Relaxed surfaces of LuBi3O6 (R3)

Miller indices refer to the conventional cell with roughly a = 5.9 Å, c = 15.6 Å. A slab's termination, or an adsorbate's site, needn't be the most stable one. Unless it was free, the lattice is the bulk crystal's, which may come from another functional.

A (0001) slab (9 Bi, 3 Lu and 18 O atoms), relaxed in r2SCAN with the first 10 atoms held:
30
Lattice="6.1243 0 0 -3.0621 5.3038 0 0 0 28.9167" pbc="T T F"
Bi 0 3.536 12.443
O 0.777 1.38 13.168
O -2.255 3.941 13.168
O 1.479 5.286 13.168
Bi 3.062 1.768 14.038
Lu 0 0 14.814
O 1.984 0.509 15.637
O 4.691 1.464 15.637
O 2.511 3.331 15.637
Bi 0 3.536 16.473
Bi 0 0 7.682
O 4.349 0.332 8.702
O 1.175 1.371 8.702
O 3.662 3.601 8.702
Bi 0 3.536 9.309
Lu 3.062 1.768 9.796
O -1.087 2.3 10.862
O 1.614 3.212 10.862
O -0.527 5.095 10.862
Bi 0 0 11.565
Bi 3.062 1.768 17.177
O 0.539 1.973 17.978
O -1.623 3.85 17.978
O 1.084 4.784 17.978
Bi 0 0 19.005
Lu 0 3.536 19.605
O 2.248 0.111 20.355
O 4.904 1.892 20.355
O 2.034 3.301 20.355
Bi 3.062 1.768 21.325
